Relaxed structures from a DFT study of these cases:
- atomic O on the Co/Si-terminated CoSi(100) surface; 1.3 O atoms/nm²
- subsurface interstitial O under the Co/Si-terminated CoSi(100) surface; 1.3 O atoms/nm²
- inward diffusion of O at the Co/Si-terminated CoSi(100) surface; 1.3 O atoms/nm²
- outward diffusion of O at the Co/Si-terminated CoSi(100) surface; 1.3 O atoms/nm²
- the transition state for diffusion of O into the Co/Si-terminated CoSi(100) surface; 1.3 O atoms/nm²

They can include metastable forms, forms that only their symmetry keeps from distorting, and reference structures, such as a clean host or a free molecule. Many lattices were held, and may come from another functional. Learned potentials proposed many of the starting structures, and made any amorphous part.

A slab (40 Co, 1 O and 40 Si atoms), relaxed in rev-vdW-DF2 with the first 24 atoms held:
81
Lattice="8.833 0 0 0 8.833 0 0 0 23.3" pbc="T T F"
Co 3.776 1.568 5.5
Co 8.193 1.568 5.5
Co 3.776 5.985 5.5
Co 8.193 5.985 5.5
Si 2.903 3.722 5.555
Si 7.319 3.722 5.555
Si 2.903 8.139 5.555
Si 7.319 8.139 5.555
Si 1.514 1.514 6.374
Si 5.93 1.514 6.374
Co 0.64 3.776 6.428
Co 5.056 3.776 6.428
Si 1.514 5.93 6.374
Si 5.93 5.93 6.374
Co 0.64 8.193 6.428
Co 5.056 8.193 6.428
Co 2.848 2.848 7.708
Co 7.265 2.848 7.708
Co 2.848 7.265 7.708
Co 7.265 7.265 7.708
Si 3.722 0.695 7.763
Si 8.139 0.695 7.763
Si 3.722 5.111 7.763
Si 8.139 5.111 7.763
Co 1.577 0.634 8.631
Co 5.991 0.63 8.634
Si 0.685 2.892 8.567
Si 5.106 2.89 8.566
Co 1.577 5.047 8.63
Co 5.992 5.047 8.63
Si 0.688 7.31 8.564
Si 5.105 7.31 8.567
Co 3.785 1.551 9.923
Co 8.192 1.552 9.927
Co 3.781 5.972 9.918
Co 8.194 5.968 9.914
Si 2.903 3.706 9.967
Si 7.32 3.711 9.976
Si 2.908 8.127 9.975
Si 7.321 8.125 9.97
Si 1.513 1.504 10.782
Si 5.936 1.495 10.8
Co 0.639 3.768 10.831
Co 5.058 3.756 10.83
Si 1.508 5.925 10.779
Si 5.929 5.914 10.784
Co 0.642 8.18 10.819
Co 5.063 8.182 10.854
Co 2.847 2.831 12.112
Co 7.244 2.844 12.123
Co 2.833 7.247 12.115
Co 7.244 7.248 12.1
Si 3.738 0.667 12.203
Si 8.127 0.66 12.202
Si 3.72 5.085 12.176
Si 8.139 5.105 12.218
Co 1.585 0.654 13.002
Si 0.702 2.909 12.982
Si 5.104 2.886 12.994
Co 5.991 5.05 13.019
Co 1.566 5.076 13.003
Si 0.666 7.325 12.988
Si 5.125 7.285 13.024
Co 6.005 0.599 13.093
Co 3.753 1.551 14.319
Co 8.18 1.612 14.271
Co 3.706 5.944 14.288
Co 8.099 6.06 14.361
Si 2.896 3.715 14.508
Si 2.876 8.119 14.468
Si 7.306 3.758 14.565
Si 7.301 8.268 14.822
Si 1.489 1.607 15.148
Co 5.082 3.749 15.129
Co 0.682 3.813 15.096
Si 1.457 6.019 15.149
Co 0.702 8.231 15.089
Si 5.913 1.619 15.216
Si 5.856 5.929 15.19
Co 4.973 8.052 15.189
O 6.349 0.225 16.188

A slab (40 Co, 1 O and 40 Si atoms), relaxed in rev-vdW-DF2 with the first 24 atoms held:
81
Lattice="8.833 0 0 0 8.833 0 0 0 23.3" pbc="T T F"
Co 3.776 1.568 5.5
Co 8.193 1.568 5.5
Co 3.776 5.985 5.5
Co 8.193 5.985 5.5
Si 2.903 3.722 5.555
Si 7.319 3.722 5.555
Si 2.903 8.139 5.555
Si 7.319 8.139 5.555
Si 1.514 1.514 6.374
Si 5.93 1.514 6.374
Co 0.64 3.776 6.428
Co 5.056 3.776 6.428
Si 1.514 5.93 6.374
Si 5.93 5.93 6.374
Co 0.64 8.193 6.428
Co 5.056 8.193 6.428
Co 2.848 2.848 7.708
Co 7.265 2.848 7.708
Co 2.848 7.265 7.708
Co 7.265 7.265 7.708
Si 3.722 0.695 7.763
Si 8.139 0.695 7.763
Si 3.722 5.111 7.763
Si 8.139 5.111 7.763
Co 1.576 0.633 8.631
Co 5.992 0.63 8.635
Si 0.685 2.892 8.566
Si 5.106 2.891 8.565
Co 1.575 5.048 8.629
Co 5.993 5.048 8.631
Si 0.688 7.31 8.566
Si 5.105 7.31 8.567
Co 3.783 1.553 9.922
Co 8.189 1.552 9.926
Co 3.781 5.971 9.917
Co 8.19 5.971 9.92
Si 2.903 3.709 9.966
Si 7.316 3.708 9.975
Si 2.908 8.128 9.972
Si 7.32 8.126 9.976
Si 1.512 1.503 10.782
Si 5.932 1.498 10.8
Co 0.636 3.761 10.828
Co 5.059 3.757 10.827
Si 1.512 5.92 10.779
Si 5.93 5.92 10.786
Co 0.642 8.177 10.826
Co 5.065 8.181 10.843
Co 2.837 2.841 12.104
Co 7.244 2.839 12.129
Co 2.843 7.252 12.111
Co 7.255 7.259 12.13
Si 3.733 0.676 12.194
Si 8.134 0.678 12.198
Si 3.724 5.086 12.182
Si 8.139 5.089 12.191
Co 1.583 0.65 13.002
Si 0.693 2.895 12.994
Si 5.097 2.892 12.996
Co 1.576 5.065 13.005
Co 5.99 5.057 13.008
Si 0.7 7.314 12.99
Si 5.111 7.305 13.017
Co 5.983 0.631 13.091
Co 3.729 1.563 14.3
Co 8.148 1.581 14.307
Co 3.733 5.982 14.293
Co 8.14 5.99 14.307
Si 2.887 3.727 14.523
Si 2.899 8.131 14.487
Si 7.337 8.146 14.49
Si 7.302 3.743 14.559
Co 0.679 3.798 15.101
Co 5.07 3.789 15.099
Co 0.702 8.208 15.102
Si 1.479 1.597 15.152
Si 1.477 6.005 15.157
Si 5.89 5.952 15.184
Si 5.913 1.669 15.274
Co 5.063 8.103 15.251
O 5.849 0.499 16.438

A slab (40 Co, 1 O and 40 Si atoms), relaxed in rev-vdW-DF2 with the first 24 atoms held:
81
Lattice="8.833 0 0 0 8.833 0 0 0 23.3" pbc="T T F"
Co 3.776 1.568 5.5
Co 8.193 1.568 5.5
Co 3.776 5.985 5.5
Co 8.193 5.985 5.5
Si 2.903 3.722 5.555
Si 7.319 3.722 5.555
Si 2.903 8.139 5.555
Si 7.319 8.139 5.555
Si 1.514 1.514 6.374
Si 5.93 1.514 6.374
Co 0.64 3.776 6.428
Co 5.056 3.776 6.428
Si 1.514 5.93 6.374
Si 5.93 5.93 6.374
Co 0.64 8.193 6.428
Co 5.056 8.193 6.428
Co 2.848 2.848 7.708
Co 7.265 2.848 7.708
Co 2.848 7.265 7.708
Co 7.265 7.265 7.708
Si 3.722 0.695 7.763
Si 8.139 0.695 7.763
Si 3.722 5.111 7.763
Si 8.139 5.111 7.763
Co 1.575 0.632 8.63
Co 5.993 0.633 8.634
Si 0.686 2.892 8.566
Si 5.106 2.894 8.567
Co 1.575 5.048 8.63
Co 5.993 5.047 8.634
Si 0.686 7.308 8.564
Si 5.106 7.309 8.565
Co 3.781 1.556 9.919
Co 8.19 1.554 9.924
Co 3.782 5.97 9.919
Co 8.189 5.969 9.924
Si 2.906 3.709 9.969
Si 7.316 3.707 9.982
Si 2.906 8.127 9.968
Si 7.316 8.122 9.974
Si 1.514 1.5 10.781
Si 5.93 1.509 10.791
Co 0.639 3.756 10.826
Co 5.062 3.761 10.845
Si 1.51 5.92 10.777
Si 5.933 5.916 10.795
Co 0.638 8.171 10.828
Co 5.063 8.178 10.83
Co 2.845 2.837 12.116
Co 7.239 2.839 12.147
Co 2.833 7.259 12.109
Co 7.255 7.252 12.135
Si 3.732 0.68 12.185
Si 8.135 0.666 12.178
Si 3.723 5.098 12.178
Si 8.135 5.083 12.202
Co 1.592 0.636 12.996
Co 5.987 0.657 13.023
Si 0.7 2.894 12.987
Si 5.101 2.921 13.042
Co 1.564 5.072 12.991
Co 6 5.055 13.041
Si 0.68 7.304 13
Si 5.111 7.319 12.996
Co 8.183 1.542 14.254
Co 3.743 1.565 14.315
Co 3.716 6.014 14.272
Co 8.114 5.955 14.345
Si 2.871 3.736 14.462
Si 7.303 8.144 14.548
Si 2.885 8.165 14.524
Si 7.345 3.706 14.676
Co 0.72 3.788 15.103
Co 4.95 3.923 15.144
Si 1.467 6.014 15.147
Co 0.67 8.204 15.095
Co 5.072 8.19 15.138
Si 5.875 1.458 15.214
Si 1.483 1.578 15.159
Si 5.869 6.043 15.184
O 6.375 2.919 16.027

A slab (40 Co, 1 O and 40 Si atoms), relaxed in rev-vdW-DF2 with the first 24 atoms held:
81
Lattice="8.833 0 0 0 8.833 0 0 0 23.3" pbc="T T F"
Co 3.776 1.568 5.5
Co 8.193 1.568 5.5
Co 3.776 5.985 5.5
Co 8.193 5.985 5.5
Si 2.903 3.722 5.555
Si 7.319 3.722 5.555
Si 2.903 8.139 5.555
Si 7.319 8.139 5.555
Si 1.514 1.514 6.374
Si 5.93 1.514 6.374
Co 0.64 3.776 6.428
Co 5.056 3.776 6.428
Si 1.514 5.93 6.374
Si 5.93 5.93 6.374
Co 0.64 8.193 6.428
Co 5.056 8.193 6.428
Co 2.848 2.848 7.708
Co 7.265 2.848 7.708
Co 2.848 7.265 7.708
Co 7.265 7.265 7.708
Si 3.722 0.695 7.763
Si 8.139 0.695 7.763
Si 3.722 5.111 7.763
Si 8.139 5.111 7.763
Co 1.577 0.629 8.635
Co 5.993 0.626 8.625
Si 0.689 2.896 8.564
Si 5.11 2.895 8.562
Co 1.571 5.051 8.635
Co 5.992 5.054 8.634
Si 0.681 7.309 8.568
Si 5.107 7.309 8.562
Co 8.222 1.543 9.903
Co 3.775 1.563 9.916
Co 3.778 5.978 9.911
Si 2.904 3.713 9.969
Si 7.328 3.714 9.971
Co 8.184 5.967 9.955
Si 2.906 8.137 9.971
Si 7.322 8.126 9.982
Si 1.512 1.506 10.797
Si 5.915 1.484 10.763
Co 5.061 3.764 10.84
Si 1.555 5.944 10.763
Si 5.917 5.935 10.803
Co 0.646 8.174 10.843
Co 5.059 8.19 10.825
Co 0.641 3.775 10.854
Co 7.276 2.695 12.017
Co 2.857 2.845 12.112
Co 2.831 7.295 12.133
Si 8.17 0.642 12.236
Si 3.733 0.691 12.2
Si 3.696 5.133 12.171
Si 8.337 5.28 12.205
Co 7.257 7.269 12.165
Co 1.598 0.671 13.046
Co 6 0.66 13.044
Si 0.769 2.888 13.034
Si 5.075 2.889 12.985
Co 1.608 5.104 13.046
Co 5.768 5.217 13.037
Si 5.07 7.387 13.02
Si 0.73 7.368 13.068
O 7.361 4.204 13.184
Co 3.739 1.592 14.333
Co 3.714 6.039 14.342
Co 8.196 1.581 14.358
Si 2.925 3.77 14.536
Co 8.204 6.112 14.454
Si 2.91 8.196 14.598
Si 7.321 8.219 14.629
Si 7.37 3.748 14.953
Co 5.114 3.831 15.103
Si 1.516 1.614 15.224
Si 5.921 1.636 15.155
Co 0.743 3.814 15.163
Si 1.531 6.048 15.244
Si 5.887 6.067 15.219
Co 0.719 8.261 15.174
Co 5.104 8.254 15.157

A slab (40 Co, 1 O and 40 Si atoms), relaxed in rev-vdW-DF2 with the first 24 atoms held:
81
Lattice="8.833 0 0 0 8.833 0 0 0 23.3" pbc="T T F"
Co 3.776 1.568 5.5
Co 8.193 1.568 5.5
Co 3.776 5.985 5.5
Co 8.193 5.985 5.5
Si 2.903 3.722 5.555
Si 7.319 3.722 5.555
Si 2.903 8.139 5.555
Si 7.319 8.139 5.555
Si 1.514 1.514 6.374
Si 5.93 1.514 6.374
Co 0.64 3.776 6.428
Co 5.056 3.776 6.428
Si 1.514 5.93 6.374
Si 5.93 5.93 6.374
Co 0.64 8.193 6.428
Co 5.056 8.193 6.428
Co 2.848 2.848 7.708
Co 7.265 2.848 7.708
Co 2.848 7.265 7.708
Co 7.265 7.265 7.708
Si 3.722 0.695 7.763
Si 8.139 0.695 7.763
Si 3.722 5.111 7.763
Si 8.139 5.111 7.763
Co 1.575 0.629 8.631
Co 5.989 0.642 8.635
Si 0.693 2.891 8.567
Si 5.102 2.898 8.563
Co 1.578 5.041 8.628
Co 5.989 5.056 8.639
Si 0.689 7.304 8.565
Si 5.096 7.318 8.562
Co 3.786 1.555 9.917
Co 8.198 1.557 9.928
Si 7.317 3.681 9.946
Co 3.767 5.968 9.925
Co 8.191 5.965 9.935
Si 7.318 8.14 9.948
Si 2.914 3.708 9.984
Si 2.885 8.119 9.983
Si 1.521 1.5 10.785
Si 5.93 1.511 10.806
Co 5.082 3.764 10.841
Si 1.54 5.889 10.78
Si 5.888 5.957 10.786
Co 0.648 8.167 10.837
Co 5.012 8.198 10.827
Co 0.652 3.753 10.859
Si 7.931 5.066 12.038
Co 2.88 2.802 12.109
Co 7.154 7.358 12.064
Si 3.726 0.657 12.211
Si 8.125 0.699 12.176
Co 7.275 2.869 12.176
Si 3.801 5.098 12.217
Co 2.802 7.225 12.161
Co 5.987 0.645 13.033
Co 1.577 0.657 13.016
Si 0.715 2.853 13.035
Si 5.115 2.893 13.041
Si 5.085 7.312 13.042
Si 0.59 7.446 13.012
Co 1.783 4.878 13.083
Co 5.981 5.085 13.136
O 0.14 5.771 13.227
Co 3.741 1.522 14.33
Co 8.158 1.509 14.338
Co 3.716 5.976 14.392
Si 7.291 8.074 14.526
Si 7.325 3.627 14.634
Si 2.929 3.664 14.623
Si 2.86 8.115 14.555
Co 7.949 5.815 14.938
Co 0.658 8.12 15.13
Co 5.057 8.219 15.147
Si 1.499 1.506 15.193
Si 5.905 1.561 15.202
Co 0.733 3.684 15.213
Co 5.091 3.777 15.172
Si 1.514 5.94 15.356
Si 5.762 6.036 15.359

A slab (40 Co, 1 O and 40 Si atoms), relaxed in rev-vdW-DF2 with the first 24 atoms held:
81
Lattice="8.833 0 0 0 8.833 0 0 0 23.3" pbc="T T F"
Co 3.776 1.568 5.5
Co 8.193 1.568 5.5
Co 3.776 5.985 5.5
Co 8.193 5.985 5.5
Si 2.903 3.722 5.555
Si 7.319 3.722 5.555
Si 2.903 8.139 5.555
Si 7.319 8.139 5.555
Si 1.514 1.514 6.374
Si 5.93 1.514 6.374
Co 0.64 3.776 6.428
Co 5.056 3.776 6.428
Si 1.514 5.93 6.374
Si 5.93 5.93 6.374
Co 0.64 8.193 6.428
Co 5.056 8.193 6.428
Co 2.848 2.848 7.708
Co 7.265 2.848 7.708
Co 2.848 7.265 7.708
Co 7.265 7.265 7.708
Si 3.722 0.695 7.763
Si 8.139 0.695 7.763
Si 3.722 5.111 7.763
Si 8.139 5.111 7.763
Si 0.732 2.939 8.544
Co 1.604 0.597 8.625
Si 5.118 2.884 8.59
Co 1.583 5.064 8.648
Co 5.978 5.06 8.636
Si 0.683 7.309 8.574
Si 5.095 7.316 8.579
Co 5.992 0.641 8.684
Co 8.343 1.592 9.761
Co 3.723 1.557 9.938
Co 3.772 5.954 9.948
Co 8.184 5.966 9.931
Si 2.894 3.71 10.007
Si 7.323 3.749 9.979
Si 2.888 8.11 9.997
Si 7.312 8.079 9.971
Si 1.506 1.49 10.816
Si 1.503 5.93 10.805
Si 5.904 5.909 10.82
Si 5.753 1.482 10.932
Co 5.086 3.714 10.869
Co 0.625 3.793 10.87
Co 0.622 8.158 10.861
Co 5.032 8.175 10.865
O 7.445 1.494 11.387
Co 2.802 2.845 12.174
Si 3.702 5.083 12.225
Co 7.197 7.24 12.17
Co 2.815 7.256 12.16
Si 3.656 0.654 12.27
Si 8.139 5.164 12.274
Co 7.242 3.115 12.359
Si 8.088 0.428 12.597
Co 1.486 0.691 13.048
Si 0.646 2.935 13.077
Si 5.052 2.893 13.098
Co 1.559 5.083 13.059
Co 5.915 5.098 13.1
Si 0.7 7.269 13.054
Si 5.048 7.304 13.09
Co 5.813 0.595 13.23
Co 3.635 1.579 14.391
Co 3.656 5.99 14.365
Co 8.069 6.051 14.415
Co 8.049 1.632 14.473
Si 2.832 3.749 14.584
Si 2.815 8.164 14.589
Si 7.239 3.822 14.693
Si 7.184 8.197 14.85
Co 0.601 8.245 15.127
Si 1.405 1.627 15.245
Co 0.627 3.84 15.186
Co 5.011 3.792 15.218
Si 1.415 6.041 15.232
Si 5.777 1.581 15.331
Si 5.796 5.996 15.282
Co 4.973 8.162 15.287

A slab (40 Co, 1 O and 40 Si atoms), relaxed in rev-vdW-DF2 with the first 24 atoms held:
81
Lattice="8.833 0 0 0 8.833 0 0 0 23.3" pbc="T T F"
Co 3.776 1.568 5.5
Co 8.193 1.568 5.5
Co 3.776 5.985 5.5
Co 8.193 5.985 5.5
Si 2.903 3.722 5.555
Si 7.319 3.722 5.555
Si 2.903 8.139 5.555
Si 7.319 8.139 5.555
Si 1.514 1.514 6.374
Si 5.93 1.514 6.374
Co 0.64 3.776 6.428
Co 5.056 3.776 6.428
Si 1.514 5.93 6.374
Si 5.93 5.93 6.374
Co 0.64 8.193 6.428
Co 5.056 8.193 6.428
Co 2.848 2.848 7.708
Co 7.265 2.848 7.708
Co 2.848 7.265 7.708
Co 7.265 7.265 7.708
Si 3.722 0.695 7.763
Si 8.139 0.695 7.763
Si 3.722 5.111 7.763
Si 8.139 5.111 7.763
Si 5.055 2.864 8.535
Si 0.724 7.342 8.539
Co 1.582 0.62 8.633
Si 0.702 2.874 8.584
Co 1.587 5.041 8.644
Co 5.98 5.038 8.643
Si 5.109 7.304 8.576
Co 5.989 0.631 8.653
Co 8.202 6.155 9.786
Co 3.765 5.957 9.929
Co 3.795 1.501 9.95
Co 8.215 1.513 9.972
Si 7.084 3.443 9.963
Si 2.952 3.663 9.967
Si 2.897 8.099 9.998
Si 7.294 8.161 10.032
O 8.121 4.573 10.748
Si 1.564 1.41 10.822
Si 1.546 5.921 10.79
Si 5.865 5.914 10.816
Si 5.895 1.419 10.888
Co 0.901 3.591 10.858
Co 5.038 3.713 10.881
Co 0.647 8.147 10.897
Co 5.038 8.127 10.876
Co 2.846 2.761 12.206
Si 3.69 5.034 12.236
Co 2.833 7.211 12.181
Co 7.235 7.171 12.176
Si 3.706 0.601 12.258
Si 8.117 0.579 12.281
Co 7.174 2.671 12.32
Si 8.079 4.916 12.467
Co 1.511 5.008 13.015
Si 0.648 7.217 13.036
Co 5.945 0.543 13.113
Co 1.554 0.569 13.077
Si 0.666 2.808 13.059
Si 5.054 2.837 13.091
Co 5.936 5.014 13.091
Si 5.082 7.236 13.07
Co 3.682 1.49 14.376
Co 8.109 1.479 14.402
Co 3.67 5.909 14.365
Co 8.088 5.931 14.458
Si 2.842 3.67 14.584
Si 2.853 8.075 14.589
Si 7.262 8.087 14.639
Si 7.247 3.647 14.695
Si 1.438 1.517 15.235
Co 0.641 3.718 15.166
Co 5.036 3.724 15.195
Si 1.438 5.932 15.226
Co 0.643 8.129 15.155
Co 5.039 8.127 15.198
Si 5.834 1.513 15.256
Si 5.821 5.929 15.262

A slab (40 Co, 1 O and 40 Si atoms), relaxed in rev-vdW-DF2 with the first 24 atoms held:
81
Lattice="8.833 0 0 0 8.833 0 0 0 23.3" pbc="T T F"
Co 3.776 1.568 5.5
Co 8.193 1.568 5.5
Co 3.776 5.985 5.5
Co 8.193 5.985 5.5
Si 2.903 3.722 5.555
Si 7.319 3.722 5.555
Si 2.903 8.139 5.555
Si 7.319 8.139 5.555
Si 1.514 1.514 6.374
Si 5.93 1.514 6.374
Co 0.64 3.776 6.428
Co 5.056 3.776 6.428
Si 1.514 5.93 6.374
Si 5.93 5.93 6.374
Co 0.64 8.193 6.428
Co 5.056 8.193 6.428
Co 2.848 2.848 7.708
Co 7.265 2.848 7.708
Co 2.848 7.265 7.708
Co 7.265 7.265 7.708
Si 3.722 0.695 7.763
Si 8.139 0.695 7.763
Si 3.722 5.111 7.763
Si 8.139 5.111 7.763
Si 0.674 7.323 8.542
Co 1.59 0.645 8.627
Co 5.988 0.631 8.634
Si 0.698 2.897 8.568
Si 5.106 2.897 8.567
Co 1.583 5.032 8.6
Co 5.979 5.054 8.646
Si 5.093 7.299 8.57
Co 3.795 1.565 9.927
Co 8.19 1.588 9.901
Co 8.198 5.949 9.931
Si 2.908 3.721 10.014
Si 7.33 3.715 9.985
Co 3.752 5.951 9.985
Si 2.913 8.134 9.99
Si 7.305 8.109 9.958
Si 1.507 5.991 10.642
Co 0.603 8.271 10.722
Si 1.53 1.526 10.78
Si 5.945 1.502 10.791
Co 5.088 3.735 10.848
Si 5.927 5.898 10.816
Co 5.096 8.176 10.818
Co 0.664 3.776 10.872
Co 2.883 2.796 12.137
Co 7.27 2.816 12.149
Co 7.271 7.213 12.127
Si 3.818 0.704 12.231
Si 8.145 0.695 12.153
Co 3.155 7.359 12.181
Si 3.79 5.015 12.278
Si 8.12 5.014 12.256
O 1.537 6.394 12.339
Co 1.629 0.618 13.019
Si 0.71 2.786 13.041
Co 6.053 0.619 13.052
Si 5.139 2.862 13.054
Co 6.016 5.018 13.085
Si 5.209 7.287 13.093
Si 0.456 7.511 13.076
Co 1.627 4.793 13.264
Co 8.182 1.485 14.348
Co 3.777 1.536 14.38
Co 3.78 5.91 14.394
Co 8.171 5.914 14.387
Si 2.959 8.105 14.537
Si 7.362 3.66 14.586
Si 7.331 8.111 14.707
Si 2.949 3.664 14.751
Si 1.518 1.482 15.228
Si 5.942 1.534 15.225
Co 0.697 3.643 15.248
Co 5.162 3.735 15.182
Co 0.75 8.104 15.153
Co 5.139 8.168 15.192
Si 1.486 5.904 15.287
Si 5.917 5.958 15.257

A slab (40 Co, 1 O and 40 Si atoms), relaxed in rev-vdW-DF2 with the first 24 atoms held:
81
Lattice="8.833 0 0 0 8.833 0 0 0 23.3" pbc="T T F"
Co 3.776 1.568 5.5
Co 8.193 1.568 5.5
Co 3.776 5.985 5.5
Co 8.193 5.985 5.5
Si 2.903 3.722 5.555
Si 7.319 3.722 5.555
Si 2.903 8.139 5.555
Si 7.319 8.139 5.555
Si 1.514 1.514 6.374
Si 5.93 1.514 6.374
Co 0.64 3.776 6.428
Co 5.056 3.776 6.428
Si 1.514 5.93 6.374
Si 5.93 5.93 6.374
Co 0.64 8.193 6.428
Co 5.056 8.193 6.428
Co 2.848 2.848 7.708
Co 7.265 2.848 7.708
Co 2.848 7.265 7.708
Co 7.265 7.265 7.708
Si 3.722 0.695 7.763
Si 8.139 0.695 7.763
Si 3.722 5.111 7.763
Si 8.139 5.111 7.763
Co 1.576 0.639 8.63
Co 5.991 0.627 8.641
Si 0.687 2.89 8.564
Si 5.108 2.894 8.565
Co 1.572 5.044 8.633
Co 5.995 5.047 8.636
Si 0.684 7.312 8.566
Si 5.109 7.31 8.57
Co 3.787 1.561 9.922
Co 8.192 1.557 9.922
Co 3.793 5.964 9.912
Co 8.187 5.967 9.923
Si 2.916 8.133 9.939
Si 2.911 3.713 9.975
Si 7.319 3.708 9.978
Si 7.315 8.122 9.977
Si 1.518 1.505 10.787
Si 5.94 1.5 10.799
Co 0.643 3.751 10.838
Co 5.071 3.759 10.836
Si 1.489 5.895 10.776
Si 5.922 5.928 10.802
Co 0.63 8.193 10.818
Co 5.057 8.169 10.876
Co 2.769 7.231 12
Co 2.858 2.843 12.13
Co 7.265 2.851 12.141
Co 7.305 7.245 12.129
Si 3.723 0.71 12.172
Si 8.151 0.674 12.186
Si 3.733 5.074 12.211
Si 8.148 5.084 12.21
Co 6.013 0.635 13.04
Co 1.576 0.665 13.014
Si 0.702 2.886 13
Si 5.133 2.911 13.012
Co 1.596 5.038 13.042
Co 5.957 5.127 13.047
Si 0.72 7.314 13.017
Si 5.222 7.336 13.103
O 3.559 7.369 13.754
Co 8.174 1.534 14.311
Co 3.792 1.554 14.332
Co 8.18 5.962 14.334
Si 7.322 3.731 14.529
Si 7.387 8.126 14.538
Si 2.88 3.603 14.635
Co 3.697 5.653 14.555
Co 5.148 3.747 15.134
Co 0.661 3.761 15.122
Co 0.757 8.152 15.148
Si 2.949 8.408 15.072
Si 1.455 1.595 15.186
Si 5.984 1.634 15.184
Si 1.46 5.942 15.231
Si 5.961 5.983 15.257
Co 5.258 8.307 15.287

A slab (40 Co, 1 O and 40 Si atoms), relaxed in rev-vdW-DF2 with the first 24 atoms held:
81
Lattice="8.833 0 0 0 8.833 0 0 0 23.3" pbc="T T F"
Co 3.776 1.568 5.5
Co 8.193 1.568 5.5
Co 3.776 5.985 5.5
Co 8.193 5.985 5.5
Si 2.903 3.722 5.555
Si 7.319 3.722 5.555
Si 2.903 8.139 5.555
Si 7.319 8.139 5.555
Si 1.514 1.514 6.374
Si 5.93 1.514 6.374
Co 0.64 3.776 6.428
Co 5.056 3.776 6.428
Si 1.514 5.93 6.374
Si 5.93 5.93 6.374
Co 0.64 8.193 6.428
Co 5.056 8.193 6.428
Co 2.848 2.848 7.708
Co 7.265 2.848 7.708
Co 2.848 7.265 7.708
Co 7.265 7.265 7.708
Si 3.722 0.695 7.763
Si 8.139 0.695 7.763
Si 3.722 5.111 7.763
Si 8.139 5.111 7.763
Co 1.577 0.633 8.632
Co 5.992 0.631 8.632
Si 0.689 2.892 8.566
Si 5.103 2.892 8.567
Co 1.576 5.047 8.631
Co 5.993 5.047 8.63
Si 0.689 7.31 8.566
Si 5.103 7.309 8.565
Co 3.777 1.555 9.924
Co 8.196 1.554 9.921
Co 3.778 5.969 9.918
Co 8.196 5.968 9.919
Si 2.903 3.711 9.976
Si 7.317 3.705 9.973
Si 2.904 8.125 9.974
Si 7.321 8.126 9.971
Si 1.518 1.504 10.791
Si 5.926 1.502 10.786
Co 0.643 3.757 10.831
Co 5.054 3.764 10.831
Si 1.518 5.92 10.785
Si 5.926 5.921 10.781
Co 0.647 8.177 10.83
Co 5.056 8.179 10.83
Co 2.846 2.846 12.127
Co 7.254 2.827 12.126
Co 2.839 7.257 12.122
Co 7.251 7.251 12.111
Si 3.715 0.66 12.207
Si 8.144 0.67 12.188
Si 3.723 5.1 12.217
Si 8.137 5.083 12.175
Co 1.572 0.645 13.017
Co 5.988 0.635 13.022
Si 0.701 2.895 13.001
Si 5.102 2.892 12.993
Co 1.575 5.068 13.013
Co 5.983 5.062 13.002
Si 0.709 7.315 13
Si 5.092 7.313 12.998
Co 3.712 1.567 14.313
Co 8.157 1.561 14.309
Co 8.141 5.975 14.273
Co 3.733 6.012 14.361
Si 7.314 3.728 14.512
Si 7.313 8.142 14.485
Si 2.893 3.753 14.551
Si 2.825 8.267 14.844
Si 5.907 1.596 15.143
Co 0.674 3.786 15.114
Co 5.095 3.779 15.113
Co 0.635 8.19 15.118
Co 5.157 8.206 15.133
Si 1.468 1.595 15.191
Si 5.965 5.949 15.162
Si 1.414 5.989 15.16
O 3.695 7.482 16.073

A slab (40 Co, 1 O and 40 Si atoms), relaxed in rev-vdW-DF2 with the first 24 atoms held:
81
Lattice="8.833 0 0 0 8.833 0 0 0 23.3" pbc="T T F"
Co 3.776 1.568 5.5
Co 8.193 1.568 5.5
Co 3.776 5.985 5.5
Co 8.193 5.985 5.5
Si 2.903 3.722 5.555
Si 7.319 3.722 5.555
Si 2.903 8.139 5.555
Si 7.319 8.139 5.555
Si 1.514 1.514 6.374
Si 5.93 1.514 6.374
Co 0.64 3.776 6.428
Co 5.056 3.776 6.428
Si 1.514 5.93 6.374
Si 5.93 5.93 6.374
Co 0.64 8.193 6.428
Co 5.056 8.193 6.428
Co 2.848 2.848 7.708
Co 7.265 2.848 7.708
Co 2.848 7.265 7.708
Co 7.265 7.265 7.708
Si 3.722 0.695 7.763
Si 8.139 0.695 7.763
Si 3.722 5.111 7.763
Si 8.139 5.111 7.763
Si 0.692 2.871 8.524
Co 1.571 0.621 8.636
Co 5.994 0.624 8.628
Si 5.104 2.895 8.566
Co 1.58 5.093 8.627
Co 5.983 5.066 8.627
Si 0.676 7.311 8.584
Si 5.103 7.311 8.571
Co 3.772 1.546 9.92
Co 8.171 1.558 9.926
Si 2.945 3.722 9.932
Co 3.783 5.989 9.933
Si 7.275 3.696 9.953
Co 8.179 5.946 9.987
Si 2.893 8.134 9.99
Si 7.314 8.13 9.996
Co 0.746 3.762 10.603
Si 1.506 1.524 10.787
Si 5.873 1.463 10.776
Co 5.044 3.799 10.837
Si 1.527 5.943 10.822
Si 5.941 5.924 10.82
Co 0.636 8.197 10.866
Co 5.04 8.17 10.853
Co 7.037 2.696 12.147
Co 2.857 2.877 12.102
Si 3.708 0.701 12.24
Si 3.755 5.139 12.241
Co 2.845 7.299 12.16
Co 7.239 7.332 12.174
Si 8.125 0.69 12.267
O 8.645 3.613 12.256
Si 8.206 5.295 12.264
Si 5.101 7.346 13.046
Co 1.546 0.722 13.061
Co 5.933 0.664 13.105
Si 5.026 2.958 13.072
Co 6.015 5.092 13.056
Co 1.69 5.2 13.14
Si 0.719 7.373 13.08
Si 0.976 2.903 13.326
Co 3.676 1.639 14.383
Co 8.114 1.604 14.409
Co 8.132 6.025 14.386
Co 3.757 6.074 14.393
Si 2.879 8.226 14.621
Si 7.296 8.196 14.589
Si 7.278 3.782 14.706
Si 2.9 3.865 14.738
Si 5.848 1.647 15.23
Co 5.081 3.85 15.192
Si 5.899 6.047 15.23
Co 0.655 8.238 15.192
Co 5.09 8.259 15.178
Co 0.669 3.863 15.259
Si 1.466 6.079 15.293
Si 1.429 1.572 15.393
